Relaxed structures: P-6m2 WN(10-10) on P63mc AlN(10-10)

11 cells of WN(10-10) on 6 of AlN(10-10), with [1-219] along [1-210]; the film is strained by +2.6% and −0.2% in the plane and −0.7% along its normal. The learned potential PET-MAD placed the film on the substrate, for up to three pairs of terminations. DFT then relaxed up to 6 Å on each side of the interface, with the rest of the substrate held and the rest of the film rigid, and the same atoms of each slab alone.

The interface (84 Al, 139 N and 55 W atoms), relaxed in r2SCAN+rVV10:
278
Lattice="-9.3047 0 0 -3.1016 -9.9436 0 0 0 43.2" pbc="T T F"
N -9.306 -6.856 6.886
N -6.205 -6.856 6.886
N -3.103 -6.856 6.886
N -9.306 -1.884 6.886
N -6.205 -1.884 6.886
N -3.103 -1.884 6.886
Al -9.308 -5.106 7.083
Al -6.206 -5.106 7.083
Al -3.104 -5.106 7.083
Al -9.308 -0.134 7.083
Al -6.206 -0.134 7.083
Al -3.104 -0.134 7.083
N -10.858 -9.339 7.716
N -7.757 -9.339 7.716
N -4.655 -9.339 7.716
Al -10.856 -7.439 7.653
Al -7.755 -7.439 7.653
Al -4.653 -7.439 7.653
N -7.756 -4.367 7.716
N -4.655 -4.367 7.716
N -1.553 -4.367 7.716
Al -7.755 -2.468 7.653
Al -4.653 -2.468 7.653
Al -1.552 -2.468 7.653
N -10.857 -6.879 9.526
N -7.755 -6.879 9.526
N -4.654 -6.879 9.526
N -7.755 -1.907 9.526
N -4.654 -1.907 9.526
N -1.552 -1.907 9.526
Al -10.857 -4.994 9.562
Al -7.755 -4.994 9.562
Al -4.654 -4.994 9.562
Al -7.755 -0.023 9.562
Al -4.653 -0.023 9.562
Al -1.552 -0.023 9.562
N -9.306 -9.357 10.412
N -6.205 -9.357 10.412
N -3.103 -9.357 10.412
Al -9.306 -7.454 10.408
Al -6.204 -7.454 10.408
Al -3.103 -7.454 10.408
N -9.306 -4.386 10.412
N -6.205 -4.386 10.412
N -3.103 -4.386 10.412
Al -9.306 -2.482 10.408
Al -6.204 -2.482 10.408
Al -3.103 -2.482 10.408
N -9.305 -6.878 12.207
N -6.203 -6.878 12.207
N -3.102 -6.878 12.207
Al -9.305 -4.98 12.207
Al -6.203 -4.98 12.207
Al -3.102 -4.98 12.207
N -9.305 -1.906 12.207
N -6.203 -1.906 12.207
N -3.102 -1.906 12.207
Al -9.305 -0.008 12.207
Al -6.203 -0.008 12.207
Al -3.102 -0.008 12.207
N -10.855 -9.364 13.102
N -7.754 -9.364 13.102
N -4.652 -9.364 13.102
Al -10.856 -7.466 13.102
Al -7.754 -7.466 13.102
Al -4.652 -7.466 13.102
N -7.754 -4.392 13.102
N -4.652 -4.392 13.102
N -1.551 -4.392 13.102
Al -7.754 -2.494 13.102
Al -4.652 -2.494 13.102
Al -1.551 -2.494 13.102
N -10.855 -6.878 14.893
N -7.754 -6.878 14.893
N -4.652 -6.878 14.893
Al -10.855 -4.98 14.893
Al -7.754 -4.98 14.893
Al -4.652 -4.98 14.893
N -7.754 -1.906 14.893
N -4.652 -1.906 14.893
N -1.551 -1.906 14.893
Al -7.754 -0.008 14.893
Al -4.652 -0.008 14.893
Al -1.551 -0.008 14.893
N -9.305 -9.364 15.788
N -6.203 -9.364 15.788
N -3.102 -9.364 15.788
Al -9.305 -7.466 15.788
Al -6.203 -7.466 15.788
Al -3.102 -7.466 15.788
N -9.305 -4.392 15.788
N -6.203 -4.392 15.788
N -3.102 -4.392 15.788
Al -9.305 -2.494 15.788
Al -6.203 -2.494 15.788
Al -3.102 -2.494 15.788
N -9.305 -6.878 17.579
N -6.203 -6.878 17.579
N -3.102 -6.878 17.579
Al -9.305 -4.98 17.579
Al -6.203 -4.98 17.579
Al -3.102 -4.98 17.579
N -9.305 -1.906 17.579
N -6.203 -1.906 17.579
N -3.102 -1.906 17.579
Al -9.305 -0.008 17.579
Al -6.203 -0.008 17.579
Al -3.102 -0.008 17.579
N -10.855 -9.364 18.474
N -7.754 -9.364 18.474
N -4.652 -9.364 18.474
Al -10.856 -7.466 18.474
Al -7.754 -7.466 18.474
Al -4.652 -7.466 18.474
N -7.754 -4.392 18.474
N -4.652 -4.392 18.474
N -1.551 -4.392 18.474
Al -7.754 -2.494 18.474
Al -4.652 -2.494 18.474
Al -1.551 -2.494 18.474
Al -7.765 -0.014 20.232
Al -4.642 -0.009 20.24
Al -1.534 -0.017 20.228
N -10.881 -6.865 20.291
N -7.768 -6.865 20.284
N -4.677 -6.861 20.283
Al -7.763 -4.98 20.276
Al -4.663 -4.976 20.288
Al -1.555 -4.979 20.28
N -7.741 -1.928 20.274
N -4.632 -1.919 20.282
N -1.538 -1.925 20.275
N -9.307 -9.333 21.018
N -3.105 -9.372 21.081
N -6.182 -9.341 21.053
Al -9.325 -7.463 21.175
Al -6.224 -7.456 21.193
Al -3.139 -7.485 21.185
N -9.306 -4.416 21.222
N -6.226 -4.411 21.228
N -3.101 -4.382 21.187
Al -9.29 -2.504 21.181
Al -6.181 -2.508 21.177
Al -3.082 -2.498 21.198
Al -9.396 -9.888 22.77
Al -6.03 -9.917 22.807
Al -3.101 -9.929 22.905
N -6.177 -1.838 22.917
N -3.214 -6.827 22.993
Al -9.269 -5.052 23.015
Al -6.321 -4.993 23.033
Al -3.112 -4.985 22.954
N -9.273 -1.896 22.971
N -2.969 -1.899 23.006
N -9.301 -6.942 23.057
N -6.324 -6.884 23.093
N -7.718 -9.611 23.51
N -10.863 -9.308 23.581
N -4.608 -9.297 23.645
Al -10.98 -7.536 23.836
N -4.689 -4.296 23.769
Al -7.682 -2.326 23.829
Al -7.819 -7.81 23.92
Al -4.739 -7.547 23.899
N -1.549 -4.517 23.899
Al -1.433 -2.56 23.888
Al -4.591 -1.51 23.852
N -7.818 -4.237 23.965
W -4.898 -3.788 25.496
N -7.335 -2.142 25.725
N -11.498 -7.047 25.75
N -10.018 -2.899 25.776
N -4.523 -1.763 25.782
N -7.855 -8.389 25.882
N -5.059 -7.582 25.896
W -10.52 -4.939 25.877
N -8.917 -6.103 25.971
W -8.195 -4.136 26.025
N -6.195 -5.069 26.078
N -1.358 -0.424 26.15
N -10.933 -9.584 26.16
N -3.171 -4.2 26.184
W -3.343 -8.577 26.706
W -9.822 -7.851 26.748
W -8.934 -1.364 26.741
W -6.123 -0.682 26.733
W -6.19 -9.409 26.796
W -7.071 -6.726 26.766
W -2.465 -2.221 26.771
W -4.249 -5.892 26.862
N -4.698 -0.132 28.311
N -4.746 -9.004 28.393
N -11.356 -8.196 28.407
N -8.536 -7.334 28.417
N -5.663 -6.389 28.447
N -9.394 -4.589 28.407
N -3.66 -2.712 28.433
N -0.892 -1.866 28.435
N -7.404 -1.025 28.397
N -2.959 -5.534 28.469
N -6.531 -3.691 28.52
W -6.682 -8.245 29.122
W -8.367 -2.864 29.139
W -2.793 -0.905 29.13
W -9.52 -9.119 29.167
W -10.343 -6.362 29.152
W -7.527 -5.451 29.206
W -4.711 -4.571 29.22
W -1.884 -3.664 29.183
W -5.596 -1.915 29.195
W -9.218 -0.084 29.205
W -3.845 -7.296 29.25
N -10.91 -9.549 30.817
N -8.09 -8.645 30.817
N -5.271 -7.741 30.817
N -2.451 -6.837 30.817
N -8.936 -5.933 30.817
N -6.116 -5.029 30.817
N -3.297 -4.125 30.817
N -9.782 -3.221 30.817
N -6.962 -2.317 30.817
N -4.143 -1.414 30.817
N -1.323 -0.51 30.817
W -6.256 -9.548 31.631
W -3.436 -8.644 31.631
W -9.921 -7.74 31.631
W -7.102 -6.837 31.631
W -4.282 -5.933 31.631
W -10.767 -5.029 31.631
W -7.948 -4.125 31.631
W -5.128 -3.221 31.631
W -2.309 -2.317 31.631
W -8.794 -1.413 31.631
W -5.974 -0.509 31.631
N -4.842 -9.094 33.25
N -11.328 -8.19 33.25
N -8.508 -7.286 33.25
N -5.688 -6.382 33.25
N -2.869 -5.478 33.25
N -9.354 -4.574 33.25
N -6.534 -3.67 33.25
N -3.715 -2.766 33.25
N -0.895 -1.862 33.25
N -7.38 -0.958 33.25
N -4.561 -0.054 33.25
W -9.487 -9.091 34.089
W -6.668 -8.187 34.089
W -3.848 -7.283 34.089
W -10.333 -6.379 34.089
W -7.513 -5.475 34.089
W -4.694 -4.571 34.089
W -1.874 -3.667 34.089
W -8.359 -2.763 34.089
W -5.54 -1.859 34.089
W -2.72 -0.955 34.089
W -9.205 -0.051 34.089
N -10.903 -9.544 35.735
N -8.083 -8.641 35.735
N -5.264 -7.737 35.735
N -2.444 -6.833 35.735
N -8.929 -5.929 35.735
N -6.11 -5.025 35.735
N -3.29 -4.121 35.735
N -9.775 -3.217 35.735
N -6.955 -2.313 35.735
N -4.136 -1.409 35.735
N -1.316 -0.505 35.735
W -6.254 -9.547 36.423
W -3.434 -8.643 36.423
W -9.919 -7.739 36.423
W -7.1 -6.835 36.423
W -4.28 -5.931 36.423
W -10.765 -5.027 36.423
W -7.946 -4.123 36.423
W -5.126 -3.219 36.423
W -2.307 -2.315 36.423
W -8.792 -1.411 36.423
W -5.972 -0.507 36.423

The strained slab of P-6m2 WN(10-10) alone (55 N and 55 W atoms), relaxed in r2SCAN+rVV10:
110
Lattice="-9.3047 0 0 -3.1016 -9.9436 0 0 0 24" pbc="T T F"
N -11.016 -9.606 6.794
N -8.197 -8.702 6.794
N -5.377 -7.798 6.794
N -2.558 -6.894 6.794
N -9.043 -5.99 6.794
N -6.223 -5.086 6.794
N -3.403 -4.182 6.794
N -9.888 -3.278 6.794
N -7.069 -2.374 6.794
N -4.249 -1.47 6.794
N -1.43 -0.566 6.794
W -6.365 -9.606 7.496
W -3.545 -8.702 7.496
W -10.03 -7.798 7.496
W -7.21 -6.894 7.496
W -4.391 -5.99 7.496
W -10.876 -5.086 7.496
W -8.056 -4.182 7.496
W -5.237 -3.278 7.496
W -2.417 -2.374 7.496
W -8.902 -1.47 7.496
W -6.083 -0.566 7.496
N -4.953 -9.153 9.155
N -11.438 -8.249 9.155
N -8.618 -7.345 9.155
N -5.799 -6.441 9.155
N -2.979 -5.537 9.155
N -9.464 -4.634 9.155
N -6.645 -3.73 9.155
N -3.824 -2.825 9.155
N -1.004 -1.921 9.155
N -7.49 -1.018 9.155
N -4.672 -0.114 9.155
W -9.606 -9.153 9.901
W -6.787 -8.25 9.901
W -3.967 -7.346 9.901
W -10.453 -6.442 9.901
W -7.633 -5.538 9.901
W -4.813 -4.634 9.901
W -1.993 -3.729 9.901
W -8.478 -2.826 9.901
W -5.658 -1.922 9.901
W -2.839 -1.018 9.901
W -9.324 -0.113 9.901
N -11.022 -9.608 11.563
N -8.202 -8.704 11.563
N -5.383 -7.8 11.563
N -2.563 -6.896 11.563
N -9.048 -5.992 11.563
N -6.229 -5.088 11.563
N -3.409 -4.184 11.563
N -9.894 -3.281 11.563
N -7.074 -2.377 11.563
N -4.255 -1.473 11.563
N -1.435 -0.569 11.563
W -6.368 -9.607 12.377
W -3.548 -8.703 12.377
W -10.034 -7.8 12.377
W -7.214 -6.896 12.377
W -4.394 -5.992 12.377
W -10.879 -5.088 12.377
W -8.06 -4.184 12.377
W -5.24 -3.28 12.377
W -2.421 -2.376 12.377
W -8.906 -1.472 12.377
W -6.086 -0.568 12.377
N -4.955 -9.153 13.996
N -11.44 -8.249 13.996
N -8.62 -7.345 13.996
N -5.801 -6.441 13.996
N -2.981 -5.537 13.996
N -9.466 -4.633 13.996
N -6.646 -3.729 13.996
N -3.827 -2.825 13.996
N -1.007 -1.921 13.996
N -7.492 -1.017 13.996
N -4.673 -0.113 13.996
W -9.599 -9.15 14.836
W -6.78 -8.246 14.836
W -3.96 -7.342 14.836
W -10.445 -6.438 14.836
W -7.625 -5.534 14.836
W -4.806 -4.63 14.836
W -1.986 -3.726 14.836
W -8.471 -2.822 14.836
W -5.652 -1.918 14.836
W -2.832 -1.014 14.836
W -9.317 -0.11 14.836
N -11.015 -9.604 16.481
N -8.195 -8.7 16.481
N -5.376 -7.796 16.481
N -2.556 -6.892 16.481
N -9.041 -5.988 16.481
N -6.222 -5.084 16.481
N -3.402 -4.18 16.481
N -9.887 -3.276 16.481
N -7.068 -2.372 16.481
N -4.248 -1.468 16.481
N -1.428 -0.564 16.481
W -6.366 -9.606 17.17
W -3.546 -8.702 17.17
W -10.031 -7.798 17.17
W -7.212 -6.894 17.17
W -4.392 -5.99 17.17
W -10.877 -5.086 17.17
W -8.058 -4.182 17.17
W -5.238 -3.278 17.17
W -2.419 -2.374 17.17
W -8.904 -1.47 17.17
W -6.084 -0.566 17.17
